Relaxed point defects in CdBeS2 (I-42d)

Each is one defect in a periodic cell, named by the atoms that it adds and removes. Nearby atoms may have rearranged, and its site needn't be the most stable one. Unless it was free, the lattice is the bulk crystal's, which may come from another functional.

S in place of one Be atom (Be11Cd12S25, charge +1, atomic moments summing to 0.7 μB), loosely relaxed in r2SCAN+rVV10:
48
Lattice="2.728 -8.184 -5.0622 2.728 8.184 -5.0622 8.184 -2.728 5.0622" pbc="T T T"
Cd 5.436 -2.799 -7.703
S 7.018 -1.122 -6.611
S 4.017 1.097 -6.469
S 4.084 -4.4 -6.317
S 5.15 -0.358 -5.372
Be 5.464 -5.396 -5.062
Cd 8.195 -2.766 -5.061
Cd 13.615 -2.714 -5.042
Cd 8.23 2.687 -5.009
Cd 2.69 2.781 -4.979
S 4.471 -6.801 -3.841
S 11.911 -4.093 -3.807
S 6.451 -4.034 -3.782
S 9.88 -1.37 -3.831
S 4.492 4.056 -3.827
S 6.527 1.385 -3.684
S 4.174 -1.435 -3.452
Be 5.603 -8.122 -2.656
Cd 2.842 -5.359 -2.608
Be 10.829 -2.778 -2.61
Cd 8.184 -5.421 -2.545
Cd 8.214 -0.049 -2.491
Be 5.473 2.749 -2.506
Be 10.911 2.718 -2.502
Be 5.473 -2.763 -2.427
Cd 2.581 0.128 -2.296
S 9.562 -9.184 -1.265
S 6.853 -7.15 -1.283
S 9.57 -3.743 -1.25
S 9.539 1.704 -1.256
S 6.856 3.758 -1.282
S 4.131 -3.784 -1.188
S 1.325 -1.746 -1.195
S 6.856 -1.741 -1.236
S 4.112 1.785 -1.226
Cd 5.511 0.029 -0.057
Be 8.189 -8.193 -0.023
Cd 10.854 -5.485 0.037
Be 2.747 -2.728 0.002
Be 8.207 -2.747 0.02
Be 8.179 2.724 -0.01
S 3.818 -1.352 1.194
S 9.167 -6.863 1.306
S 7.209 -4.103 1.284
S 9.189 -1.345 1.282
S 7.17 1.389 1.267
Cd 5.492 -2.711 2.509
Be 8.171 0.032 2.535

S in place of one Be atom (Be11Cd12S25, charge -1, atomic moments summing to 0.7 μB), loosely relaxed in r2SCAN+rVV10:
48
Lattice="2.728 -8.184 -5.0622 2.728 8.184 -5.0622 8.184 -2.728 5.0622" pbc="T T T"
Cd 5.457 0.033 -10.049
Cd 5.243 -2.831 -7.68
Cd 5.449 2.708 -7.511
S 7.299 -1.355 -6.956
S 4.03 1.01 -6.395
S 3.988 -4.456 -6.263
S 5.706 -1.027 -5.587
Cd 2.751 2.675 -5.074
Be 5.447 5.456 -5.051
Be 5.437 -5.389 -5.046
Cd 8.197 -2.745 -5.005
Cd 2.722 -2.683 -4.936
Cd 8.144 2.667 -4.9
S 4.476 -6.767 -3.793
S 6.421 -4.021 -3.772
S 11.855 -4.027 -3.814
S 9.817 -1.289 -3.8
S 4.407 4.092 -3.813
S 6.398 1.426 -3.703
S 4.24 -1.396 -3.467
Be 5.706 -8.063 -2.696
Cd 8.179 -5.364 -2.526
Be 10.849 -2.651 -2.544
Cd 8.097 0.084 -2.546
Be 10.898 2.726 -2.476
Be 5.489 2.805 -2.524
Be 5.371 -2.742 -2.414
Cd 2.642 0.116 -2.369
S 6.857 -7.087 -1.259
S 6.872 -1.751 -1.27
S 9.515 -9.198 -1.232
S 4.095 -3.822 -1.161
S 9.569 -3.724 -1.233
S 1.319 -1.705 -1.19
S 9.545 1.712 -1.213
S 4.085 1.842 -1.234
S 6.846 3.792 -1.243
Cd 5.571 0.097 -0.193
Be 8.168 -8.15 0.013
Be 8.198 -2.73 0.029
Be 8.181 2.753 -0.006
S 3.909 -1.288 1.081
S 9.178 -6.83 1.322
S 7.193 -4.096 1.296
S 9.165 -1.33 1.298
S 7.153 1.41 1.28
Cd 5.454 -2.701 2.5
Be 8.124 0.007 2.557

S in place of one Be atom (Be11Cd12S25, charge -3, atomic moments summing to 0.7 μB), loosely relaxed in r2SCAN+rVV10:
48
Lattice="2.728 -8.184 -5.0622 2.728 8.184 -5.0622 8.184 -2.728 5.0622" pbc="T T T"
Cd 5.429 -0.064 -9.907
Cd 5.458 -2.547 -7.455
S 4.681 0.681 -7.454
S 4.095 -4.44 -6.308
S 7.022 -1.033 -6.279
S 3.486 0.992 -5.336
Be 5.548 -5.465 -5.1
Cd 2.793 -2.684 -4.994
Cd 8.244 -2.717 -5.016
Be 10.903 0.004 -4.916
Cd 8.188 2.614 -4.909
S 4.678 -6.832 -3.853
S 11.83 -4.393 -3.884
S 6.535 -4.133 -3.781
S 6.383 1.406 -3.8
S 4.541 -1.56 -3.685
S 9.869 -1.33 -3.652
S 4.457 4.227 -3.709
Cd 2.843 0.017 -2.752
Cd 2.92 -5.317 -2.583
Cd 7.995 -0.02 -2.645
Be 5.515 2.776 -2.57
Be 5.55 -8.249 -2.511
Cd 8.199 -5.493 -2.501
Be 5.459 -2.848 -2.458
Cd 8.209 5.459 -2.416
Be 10.869 -2.355 -2.102
S 4.123 1.749 -1.354
S 9.451 1.695 -1.402
S 6.874 -7.184 -1.192
S 9.496 -3.795 -1.209
S 6.842 -1.782 -1.236
S 1.405 -1.649 -1.244
S 6.814 3.733 -1.223
S 9.529 -9.21 -1.092
S 4.163 -3.792 -1.114
Cd 5.42 -0.017 -0.126
Be 8.135 2.578 -0.06
Be 2.734 -2.699 0.029
Be 8.168 -2.748 0.074
Cd 10.673 0.381 0.253
S 9.21 -6.765 1.329
S 7.153 -4.094 1.333
S 3.856 -1.382 1.259
S 7.085 1.259 1.263
S 9.029 -1.362 1.416
Be 8.214 -5.416 2.593
Be 8.089 -0.016 2.649

Cd in place of one S atom (Be12Cd13S23, charge +2), relaxed in r2SCAN+rVV10:
48
Lattice="2.728 -8.184 -5.0622 2.728 8.184 -5.0622 8.184 -2.728 5.0622" pbc="T T T"
Cd 5.455 -2.699 -7.71
Cd 5.277 2.792 -7.476
Be 8.431 -0.439 -7.199
S 4.055 -4.387 -6.382
S 6.8 -1.113 -6.255
S 4.087 0.966 -6.302
Be 5.713 -5.026 -5.478
Be 5.419 5.449 -5.061
Cd 8.243 -2.787 -4.952
Be 5.452 -0.005 -5.015
Cd 8.146 2.738 -5.015
Cd 4.657 -6.777 -3.752
S 6.414 -4.162 -3.779
S 11.879 -4.091 -3.794
S 4.426 -1.364 -3.789
S 9.918 -1.34 -3.779
S 6.472 1.345 -3.781
S 4.443 4.076 -3.817
Cd 2.686 0 -2.585
Be 5.484 2.734 -2.564
Cd 8.233 -5.484 -2.541
Be 5.406 -2.717 -2.536
Be 10.89 -2.727 -2.523
Cd 8.191 0.001 -2.505
S 9.533 -9.151 -1.286
S 6.798 -7.165 -1.253
S 4.067 -3.753 -1.271
S 9.513 -3.735 -1.289
S 6.796 -1.734 -1.298
S 4.081 1.709 -1.297
S 9.56 1.725 -1.267
S 6.817 3.758 -1.282
S 1.352 -1.664 -1.233
Cd 10.774 5.444 -0.058
Be 8.201 -8.167 0.031
Cd 10.901 -5.399 -0.007
Be 8.153 -2.734 -0.026
Cd 5.503 -0.004 -0.027
Cd 10.889 -0.015 -0.002
Be 8.182 2.724 -0.036
S 9.191 -6.768 1.243
S 7.159 -4.093 1.249
S 9.17 -1.37 1.238
S 7.174 1.363 1.232
S 3.713 -1.322 1.251
Be 8.164 -5.427 2.539
Cd 5.478 -2.729 2.514
Be 8.177 -0.012 2.474

Cd in place of one S atom (Be12Cd13S23, charge +4), relaxed in r2SCAN+rVV10:
48
Lattice="2.728 -8.184 -5.0622 2.728 8.184 -5.0622 8.184 -2.728 5.0622" pbc="T T T"
Cd 5.407 -2.698 -7.722
Cd 5.127 2.99 -7.333
Be 8.372 -0.521 -7.064
S 3.96 -4.376 -6.398
S 4.143 0.99 -6.35
S 6.736 -1.17 -6.197
Be 5.642 -4.956 -5.593
Be 5.34 5.455 -5.065
Cd 2.743 -2.684 -4.99
Be 5.431 0.004 -4.994
Be 10.929 -0.019 -5.016
Cd 8.065 2.777 -4.963
Cd 8.216 -2.825 -4.926
Cd 6.355 -6.83 -3.809
S 6.328 -4.234 -3.789
S 11.798 -4.132 -3.77
S 9.902 -1.354 -3.8
S 6.438 1.341 -3.752
S 4.404 4.077 -3.813
S 4.411 -1.338 -3.748
Cd 2.593 -0.025 -2.632
Cd 8.217 0.027 -2.556
Be 5.489 2.768 -2.583
Be 5.342 -2.727 -2.535
Be 10.913 -2.681 -2.528
Be 10.819 2.751 -2.54
Cd 8.423 -5.336 -2.36
S 6.885 -1.849 -1.428
S 9.5 -9.143 -1.279
S 1.311 -1.689 -1.266
S 4.003 1.685 -1.32
S 6.786 3.761 -1.29
S 6.721 -7.129 -1.24
S 4.046 -3.696 -1.222
S 9.621 -3.64 -1.163
S 9.524 1.721 -1.245
Cd 10.552 5.255 -0.253
Cd 5.66 -0.169 -0.223
Be 8.143 -2.731 0.011
Cd 10.861 -0.047 -0.008
Be 8.121 2.7 -0.035
S 9.117 -6.734 1.205
S 9.114 -1.334 1.24
S 7.034 1.347 1.213
S 7.103 -4.064 1.258
S 3.619 -1.255 1.262
Cd 5.417 -2.7 2.508
Be 8.113 -0.001 2.461

Cd in place of one S atom (Be12Cd13S23, charge -2), loosely relaxed in r2SCAN+rVV10:
48
Lattice="2.728 -8.184 -5.0622 2.728 8.184 -5.0622 8.184 -2.728 5.0622" pbc="T T T"
Cd 5.564 -2.659 -7.759
Cd 5.477 2.286 -7.714
Be 8.376 -0.12 -7.301
S 4.129 -4.329 -6.457
S 6.872 -1.09 -6.271
S 4.016 0.854 -6.18
Be 5.748 -5.33 -5.498
Cd 8.301 -2.775 -5.033
Be 5.445 -0.111 -4.968
Cd 2.768 2.665 -4.993
Cd 2.817 -2.694 -4.917
Cd 13.4 -2.431 -4.812
Cd 4.841 -6.892 -3.965
S 6.504 -4.111 -3.9
S 6.619 1.313 -3.897
S 4.541 4.074 -3.897
S 11.841 -4.189 -3.809
S 10.009 -1.413 -3.761
S 4.414 -1.299 -3.634
Be 5.687 2.771 -2.726
Cd 8.129 -5.534 -2.577
Be 5.43 -2.751 -2.607
Be 10.902 -2.852 -2.467
Cd 8.203 -0.104 -2.537
Be 10.935 2.622 -2.535
Cd 2.025 0.535 -1.604
S 4.345 1.812 -1.589
S 9.466 -9.085 -1.451
S 4.051 -3.823 -1.41
S 6.951 3.816 -1.396
S 9.512 -3.851 -1.255
S 6.812 -1.791 -1.262
S 9.547 1.606 -1.278
S 1.248 -1.844 -1.243
S 6.926 -7.197 -1.11
Be 2.711 -2.775 -0.162
Cd 5.352 0.009 -0.164
Cd 5.458 -5.415 -0.145
Be 8.18 2.698 -0.092
Be 8.195 -2.789 0.008
Be 8.312 -8.185 0.054
S 7.094 1.369 1.121
S 7.191 -4.169 1.234
S 3.674 -1.337 1.195
S 9.302 -6.879 1.329
S 9.158 -1.366 1.256
Cd 5.523 -2.661 2.348
Be 8.155 0.079 2.408

Cd in place of one S atom (Be12Cd13S23, charge -4), loosely relaxed in r2SCAN+rVV10:
48
Lattice="2.728 -8.184 -5.0622 2.728 8.184 -5.0622 8.184 -2.728 5.0622" pbc="T T T"
Cd 5.517 -0.083 -9.621
Cd 5.597 -2.477 -7.899
Be 8.34 -0.273 -7.506
S 4.087 -4.127 -6.61
S 4.082 0.893 -6.303
S 6.916 -1.134 -6.193
Be 5.539 -5.168 -5.525
Cd 8.358 -2.802 -4.987
Be 5.458 -0.103 -5.018
Be 11.005 -0.054 -4.997
Cd 2.754 2.584 -5.023
Cd 2.799 -2.668 -4.899
S 4.477 4.076 -4.002
Cd 4.895 -6.803 -3.932
S 6.498 -4.027 -3.877
S 6.574 1.354 -3.904
S 11.624 -4.146 -3.836
S 4.414 -1.251 -3.659
S 9.92 -1.326 -3.674
Cd 2.875 -5.664 -2.765
Be 5.601 2.824 -2.779
Be 5.483 -2.644 -2.556
Cd 8.077 -5.486 -2.507
Be 10.83 -2.793 -2.464
Be 10.959 2.627 -2.542
Cd 8.075 -0.045 -2.424
S 4.197 1.96 -1.661
S 1.493 -1.893 -1.474
Cd 1.92 0.624 -1.544
S 4.174 -3.782 -1.358
S 6.895 3.743 -1.386
S 9.621 -9.162 -1.232
S 6.914 -7.317 -1.158
S 9.468 -3.78 -1.207
S 9.55 1.647 -1.228
S 6.698 -1.655 -1.137
Cd 5.501 -5.493 -0.167
Be 2.8 -2.799 -0.167
Be 8.067 2.648 -0.06
Be 8.104 -2.713 0.001
Cd 4.686 0.421 0.326
S 7.213 -4.196 1.227
S 6.976 1.322 1.151
S 9.228 -6.875 1.271
S 9.102 -1.327 1.268
S 3.808 -1.732 1.367
Be 8.087 0.108 2.45
Cd 5.711 -2.753 2.582

Cd in place of one S atom (Be12Cd13S23, charge +1, atomic moments summing to 0.5 μB), relaxed in r2SCAN+rVV10:
48
Lattice="2.728 -8.184 -5.0622 2.728 8.184 -5.0622 8.184 -2.728 5.0622" pbc="T T T"
Cd 5.445 -2.641 -7.722
Cd 5.503 2.72 -7.507
Be 8.427 -0.3 -7.142
S 4.059 -4.364 -6.389
S 4.109 0.977 -6.329
S 6.808 -1.083 -6.239
Be 5.678 -5.02 -5.417
Be 5.388 5.462 -5.065
Cd 8.244 -2.77 -4.958
Cd 2.713 -2.685 -5.035
Be 5.43 0 -5.012
Cd 8.135 2.736 -5.031
Cd 4.621 -6.986 -3.839
S 6.433 -4.112 -3.771
S 11.859 -4.088 -3.844
S 9.931 -1.351 -3.773
S 4.409 -1.339 -3.758
S 6.45 1.356 -3.774
S 4.42 4.088 -3.81
Be 5.453 2.744 -2.558
Be 10.907 2.683 -2.554
Cd 8.198 -5.488 -2.522
Be 5.413 -2.691 -2.511
Be 10.907 -2.743 -2.531
Cd 2.638 -0.002 -2.519
Cd 8.186 -0.004 -2.532
S 9.482 -9.161 -1.374
S 9.526 -3.742 -1.282
S 1.329 -1.766 -1.294
S 6.807 -1.71 -1.273
S 4.055 1.726 -1.269
S 9.538 1.706 -1.282
S 6.802 3.766 -1.306
S 4.097 -3.691 -1.208
S 6.874 -7.153 -1.135
Be 8.165 2.728 -0.05
Be 8.266 -8.199 0.044
Be 8.168 -2.74 -0.016
Cd 5.474 0 -0.003
Cd 10.91 -0.02 -0.041
S 7.177 -4.114 1.245
S 9.182 -1.356 1.232
S 7.154 1.381 1.223
S 9.266 -6.852 1.29
S 3.636 -1.246 1.271
Cd 5.438 -2.736 2.45
Be 8.161 -0.005 2.468
Cd 8.067 -2.724 4.938

Cd in place of one S atom (Be12Cd13S23, charge +3, atomic moments summing to 0.5 μB), relaxed in r2SCAN+rVV10:
48
Lattice="2.728 -8.184 -5.0622 2.728 8.184 -5.0622 8.184 -2.728 5.0622" pbc="T T T"
Cd 5.429 -2.699 -7.732
Cd 5.265 2.852 -7.45
Be 8.447 -0.524 -7.094
S 4.023 -4.38 -6.379
S 4.132 0.963 -6.355
S 6.782 -1.159 -6.224
Be 5.718 -4.953 -5.551
Be 5.449 -0.013 -5.01
Be 10.922 0.014 -5.018
Cd 8.122 2.751 -4.966
Be 5.395 5.449 -5.049
Cd 8.234 -2.823 -4.919
Cd 5.126 -6.822 -3.787
S 6.354 -4.228 -3.756
S 11.865 -4.088 -3.807
S 4.415 -1.364 -3.791
S 9.899 -1.335 -3.786
S 6.448 1.339 -3.767
S 4.423 4.069 -3.814
Cd 2.668 -0.003 -2.616
Be 5.475 2.743 -2.57
Cd 8.281 -5.469 -2.516
Be 5.377 -2.715 -2.532
Be 10.894 -2.715 -2.544
Cd 8.184 0.009 -2.503
Be 10.874 2.763 -2.522
S 9.532 -9.132 -1.273
S 6.755 -7.141 -1.267
S 9.524 -3.705 -1.285
S 6.797 -1.753 -1.323
S 4.042 1.69 -1.262
S 9.557 1.726 -1.268
S 6.798 3.753 -1.283
S 4.062 -3.738 -1.246
S 1.352 -1.661 -1.234
Cd 10.736 5.409 -0.115
Cd 10.885 -5.383 -0.003
Be 8.146 -2.724 -0.029
Cd 5.547 -0.031 -0.046
Cd 10.894 -0.036 -0.035
Be 8.179 2.718 -0.045
S 9.171 -6.754 1.236
S 9.165 -1.36 1.223
S 7.168 1.364 1.224
S 7.148 -4.075 1.257
S 3.67 -1.268 1.261
Cd 5.473 -2.724 2.536
Be 8.177 -0.004 2.458

Cd in place of one S atom (Be12Cd13S23, charge -1, atomic moments summing to 0.5 μB), loosely relaxed in r2SCAN+rVV10:
48
Lattice="2.728 -8.184 -5.0622 2.728 8.184 -5.0622 8.184 -2.728 5.0622" pbc="T T T"
Cd 5.513 -2.673 -7.712
Cd 5.701 2.41 -7.578
Be 8.236 -0.131 -7.242
S 4.098 -4.338 -6.412
S 4.084 0.909 -6.277
S 6.81 -1.128 -6.19
Be 5.7 -5.23 -5.409
Cd 2.79 2.677 -5.058
Cd 8.281 -2.82 -5.008
Cd 2.784 -2.692 -4.891
Be 5.394 -0.081 -4.95
Cd 4.674 -7.012 -4.134
S 6.562 1.335 -3.862
S 4.505 4.096 -3.855
S 6.464 -4.081 -3.818
S 11.877 -4.146 -3.832
S 9.961 -1.409 -3.781
S 4.35 -1.252 -3.597
Be 5.646 2.791 -2.674
Cd 8.158 -5.482 -2.551
Be 5.411 -2.687 -2.552
Be 10.939 2.537 -2.601
Be 10.92 -2.799 -2.503
Cd 8.187 -0.082 -2.546
Cd 2.231 0.413 -1.836
S 9.5 -9.155 -1.424
S 1.32 -1.94 -1.38
S 4.328 1.87 -1.441
S 6.953 3.83 -1.393
S 9.552 -3.814 -1.256
S 4.11 -3.75 -1.273
S 9.544 1.617 -1.294
S 6.891 -7.204 -1.176
S 6.823 -1.758 -1.245
Cd 5.482 -5.442 -0.067
Be 2.687 -2.756 -0.103
Cd 5.416 0.02 -0.117
Be 8.196 2.711 -0.087
Cd 10.778 5.381 -0.144
Be 8.282 -8.24 0.013
Be 8.214 -2.777 0.003
S 7.215 -4.161 1.244
S 9.18 -1.338 1.23
S 3.586 -1.211 1.206
S 7.121 1.392 1.17
S 9.325 -6.99 1.297
Cd 5.471 -2.637 2.311
Be 8.171 0.061 2.434

Cd in place of one S atom (Be12Cd13S23, charge -3, atomic moments summing to 0.5 μB), loosely relaxed in r2SCAN+rVV10:
48
Lattice="2.728 -8.184 -5.0622 2.728 8.184 -5.0622 8.184 -2.728 5.0622" pbc="T T T"
Cd 5.365 0.293 -9.841
Cd 5.561 -2.626 -7.815
Be 8.355 -0.239 -7.421
S 4.074 -4.232 -6.493
S 6.84 -1.106 -6.264
S 4.057 0.903 -6.258
Be 5.651 -5.161 -5.457
Cd 8.323 -2.745 -5.046
Be 5.418 -0.089 -4.987
Be 10.98 -0.011 -4.999
Cd 2.745 2.617 -5.009
Cd 2.769 -2.654 -4.904
Cd 4.956 -6.867 -3.963
S 6.509 -3.97 -3.863
S 6.582 1.326 -3.874
S 4.497 4.051 -3.932
S 11.84 -4.119 -3.848
S 9.945 -1.365 -3.713
S 4.367 -1.241 -3.629
Cd 2.883 -5.775 -2.719
Be 5.642 2.799 -2.726
Cd 8.045 -5.497 -2.532
Be 10.889 -2.81 -2.48
Be 5.434 -2.64 -2.539
Be 10.947 2.58 -2.531
Cd 8.099 -0.102 -2.438
Cd 2.014 0.512 -1.61
S 4.236 1.938 -1.606
S 9.478 -9.094 -1.377
S 4.102 -3.801 -1.377
S 6.926 3.779 -1.36
S 9.479 -3.787 -1.26
S 1.312 -1.921 -1.29
S 9.525 1.609 -1.257
S 6.869 -7.26 -1.128
S 6.681 -1.663 -1.119
Cd 5.454 -5.45 -0.13
Be 2.739 -2.818 -0.146
Be 8.156 2.695 -0.061
Be 8.125 -2.726 -0.012
Cd 4.915 0.307 0.199
S 7.233 -4.214 1.215
S 7.048 1.403 1.171
S 9.269 -6.899 1.3
S 3.756 -1.642 1.328
S 9.114 -1.343 1.27
Be 8.109 0.104 2.433
Cd 5.659 -2.769 2.459

Cd in place of one S atom (Be12Cd13S23, charge -5, atomic moments summing to 0.5 μB), loosely relaxed in r2SCAN+rVV10:
48
Lattice="2.728 -8.184 -5.0622 2.728 8.184 -5.0622 8.184 -2.728 5.0622" pbc="T T T"
Cd 5.64 -0.328 -9.541
Cd 5.631 -2.542 -7.99
Be 8.305 -0.255 -7.504
S 4.08 -4.111 -6.63
S 4.079 0.859 -6.306
S 6.959 -1.154 -6.171
Be 5.539 -5.161 -5.546
Cd 8.428 -2.798 -4.985
Be 5.507 -0.139 -5.042
Be 10.978 -0.052 -4.995
Cd 2.764 2.566 -5.015
Cd 2.819 -2.681 -4.873
S 4.582 3.978 -4.09
Cd 4.84 -6.735 -3.915
S 6.544 -4.002 -3.892
S 11.442 -4.032 -3.891
S 6.605 1.313 -3.907
S 4.461 -1.265 -3.674
S 9.883 -1.258 -3.622
Cd 2.812 -5.66 -2.75
Be 5.599 2.761 -2.82
Be 5.53 -2.644 -2.565
Cd 8.088 -5.477 -2.5
Be 10.768 -2.778 -2.459
Be 10.961 2.65 -2.514
Cd 8.088 0.013 -2.349
S 4.153 1.93 -1.713
S 1.628 -1.922 -1.604
Cd 1.818 0.631 -1.493
S 4.236 -3.8 -1.374
S 6.863 3.717 -1.442
S 9.615 -9.15 -1.212
S 6.905 -7.311 -1.171
S 9.46 -3.787 -1.161
S 9.581 1.701 -1.159
S 6.718 -1.654 -1.128
Be 2.842 -2.821 -0.201
Cd 5.519 -5.498 -0.142
Be 8.098 -2.711 0.024
Be 8.022 2.693 -0.04
Cd 4.605 0.52 0.377
S 6.963 1.319 1.138
S 9.191 -6.862 1.259
S 7.195 -4.173 1.271
S 3.797 -1.704 1.341
S 9.091 -1.314 1.271
Be 8.069 0.124 2.456
Cd 5.672 -2.717 2.609

Be in place of one S atom (Be13Cd12S23, charge +2), loosely relaxed in r2SCAN+rVV10:
48
Lattice="2.728 -8.184 -5.0622 2.728 8.184 -5.0622 8.184 -2.728 5.0622" pbc="T T T"
Cd 5.383 -2.653 -7.643
Be 8.314 -0.252 -7.253
S 4.059 -4.393 -6.356
S 6.775 -1.048 -6.255
S 4.118 1.042 -6.341
Be 5.38 -5.311 -5.132
Be 5.403 5.413 -5.052
Be 5.403 0.026 -5.043
Be 10.913 0.062 -4.998
Cd 8.124 2.763 -5.042
Cd 8.112 -2.748 -4.916
Cd 2.91 -7.676 -4.597
S 11.976 -3.953 -3.866
S 4.414 -1.383 -3.827
S 9.885 -1.342 -3.786
S 4.392 4.105 -3.772
S 6.347 -4.17 -3.738
S 6.454 1.343 -3.735
Cd 2.611 -0.018 -2.864
Cd 2.944 -5.636 -2.716
Be 5.69 2.923 -2.741
Cd 8.164 -5.439 -2.514
Be 5.363 -2.733 -2.511
Be 10.924 -2.709 -2.536
Cd 8.231 0.025 -2.481
Cd 8.367 5.399 -2.319
S 3.997 -3.775 -1.289
S 9.53 -3.712 -1.287
S 6.782 -1.724 -1.313
S 9.548 -9.117 -1.219
S 6.788 -7.133 -1.22
S 9.566 1.797 -1.249
S 6.759 3.789 -1.23
S 1.384 -1.473 -1.07
S 3.748 1.391 -0.978
Be 8.155 -2.707 -0.053
Cd 10.925 0.019 -0.082
Cd 10.835 -5.453 -0.014
Be 2.638 -0.075 -0.018
Be 8.228 2.819 0.005
Cd 5.667 0.001 0.054
S 7.166 -4.076 1.243
S 9.12 -1.276 1.179
S 3.709 -1.311 1.303
S 7.205 1.471 1.296
S 9.237 -6.811 1.371
Be 8.139 -5.429 2.507
Be 8.153 0.039 2.534

Be in place of one S atom (Be13Cd12S23, charge +4), loosely relaxed in r2SCAN+rVV10:
48
Lattice="2.728 -8.184 -5.0622 2.728 8.184 -5.0622 8.184 -2.728 5.0622" pbc="T T T"
Cd 5.435 -2.707 -7.579
Cd 5.18 2.993 -7.28
Be 8.418 -0.292 -7.144
S 4.068 -4.433 -6.298
S 6.793 -1.02 -6.287
S 4.119 1.01 -6.332
Be 5.577 -5.158 -5.233
Be 5.462 0.034 -5.032
Be 10.898 0.043 -4.997
Cd 8.137 2.734 -5.023
Cd 8.126 -2.72 -4.901
Be 5.458 5.406 -4.943
S 4.458 -1.371 -3.838
S 9.911 -1.336 -3.784
S 4.393 4.072 -3.776
S 6.386 -4.15 -3.709
S 11.878 -4.102 -3.721
S 6.469 1.346 -3.73
Cd 2.701 0.071 -2.962
Be 10.698 2.684 -2.711
Be 5.703 2.909 -2.724
Cd 8.203 -5.416 -2.502
Be 5.406 -2.687 -2.524
Be 10.877 -2.688 -2.512
Cd 8.244 0.026 -2.494
Cd 8.242 5.439 -2.4
S 9.531 -3.689 -1.256
S 6.815 -1.712 -1.325
S 9.541 -9.104 -1.233
S 6.829 -7.103 -1.206
S 4.089 -3.68 -1.188
S 9.574 1.809 -1.243
S 6.752 3.784 -1.209
S 1.529 -1.458 -1.089
S 3.787 1.391 -0.959
Be 2.895 -0.25 -0.199
Cd 10.904 -5.398 -0.054
Be 8.147 -2.702 -0.055
Cd 10.598 5.381 -0.109
Cd 5.747 0.015 0.042
Cd 10.859 -0.005 -0.043
Be 8.175 2.763 0.014
S 9.188 -6.716 1.248
S 9.102 -1.293 1.204
S 7.12 -4.02 1.252
S 3.745 -1.281 1.345
S 7.215 1.451 1.339
Be 8.195 0.032 2.537

Be in place of one S atom (Be13Cd12S23, charge -2), loosely relaxed in r2SCAN+rVV10:
48
Lattice="2.728 -8.184 -5.0622 2.728 8.184 -5.0622 8.184 -2.728 5.0622" pbc="T T T"
Cd 5.434 -2.631 -7.65
Be 8.058 0.09 -7.203
S 4.121 -4.397 -6.371
S 4.134 0.98 -6.326
S 6.799 -1.128 -6.114
Cd 2.802 2.74 -5.155
Be 5.487 -5.54 -5.146
Cd 2.839 -7.973 -4.951
Be 5.377 -0.044 -4.98
Be 11.024 -0.016 -4.971
Cd 2.724 -2.813 -4.928
Cd 8.219 -2.825 -4.903
Be 4.955 -7.321 -4.147
S 11.872 -4.074 -3.859
S 6.423 -4.118 -3.762
S 6.489 1.374 -3.821
S 4.438 4.172 -3.843
S 9.94 -1.392 -3.743
S 4.348 -1.316 -3.672
Cd 3.513 -6.251 -2.659
Cd 8.172 -0.024 -2.555
Be 5.528 2.819 -2.635
Cd 8.106 -5.492 -2.484
Be 10.938 -2.781 -2.491
Be 5.4 -2.733 -2.499
Cd 2.609 0.132 -2.322
S 9.516 -9.156 -1.363
S 1.238 -1.743 -1.356
S 4.227 1.849 -1.38
S 6.869 3.878 -1.384
S 4.01 -3.742 -1.301
S 9.512 1.702 -1.302
S 9.557 -3.798 -1.227
S 6.803 -1.715 -1.243
S 6.87 -7.196 -1.075
Be 2.605 -2.678 -0.135
Be 8.165 2.781 -0.061
Cd 5.418 -5.386 -0.046
Be 8.204 -2.737 0.004
Cd 5.413 0.047 -0.045
S 3.367 -0.973 1.14
S 7.161 -4.081 1.246
S 9.202 -1.3 1.222
S 7.122 1.422 1.217
S 9.323 -6.983 1.412
Be 8.2 -5.55 2.444
Cd 5.399 -2.538 2.367
Be 8.181 0.071 2.495

Be in place of one S atom (Be13Cd12S23, charge -4), relaxed in r2SCAN+rVV10:
48
Lattice="2.728 -8.184 -5.0622 2.728 8.184 -5.0622 8.184 -2.728 5.0622" pbc="T T T"
Cd 5.679 -0.095 -9.51
Cd 5.569 -2.741 -7.736
Be 8.19 -0.179 -7.721
S 4.023 -4.234 -6.465
S 4.19 0.961 -6.407
S 6.869 -1.114 -6.302
Be 5.458 -5.315 -5.272
Cd 8.313 -2.778 -5.087
Be 5.441 -0.086 -5.064
Cd 2.804 2.53 -5.057
Cd 2.777 -2.637 -4.859
Be 4.778 -6.954 -4.121
S 4.506 4.046 -3.985
S 6.588 1.331 -3.892
S 11.828 -4.182 -3.828
S 6.53 -4.001 -3.839
S 9.929 -1.383 -3.745
S 4.438 -1.24 -3.663
Cd 3.242 -5.592 -3.081
Be 5.618 2.793 -2.73
Be 10.951 -2.773 -2.499
Be 5.519 -2.628 -2.529
Be 10.973 2.578 -2.537
Cd 8.135 -5.413 -2.437
Cd 8.101 -0.096 -2.439
S 4.19 1.981 -1.599
Cd 1.935 0.629 -1.491
S 4.175 -3.802 -1.386
S 1.418 -1.901 -1.39
S 6.947 3.748 -1.373
S 9.61 -9.189 -1.233
S 6.862 -7.286 -1.231
S 9.565 -3.734 -1.213
S 9.561 1.592 -1.234
S 6.745 -1.675 -1.118
Be 2.796 -2.817 -0.179
Cd 5.505 -5.48 -0.132
Be 8.25 -8.225 0.009
Be 8.153 -2.708 0
Be 8.123 2.633 -0.049
Cd 4.406 0.685 0.563
S 7.25 -4.21 1.223
S 6.957 1.34 1.157
S 9.26 -6.929 1.283
S 3.8 -1.695 1.304
S 9.137 -1.327 1.296
Cd 5.7 -2.725 2.514
Be 8.05 0.094 2.462
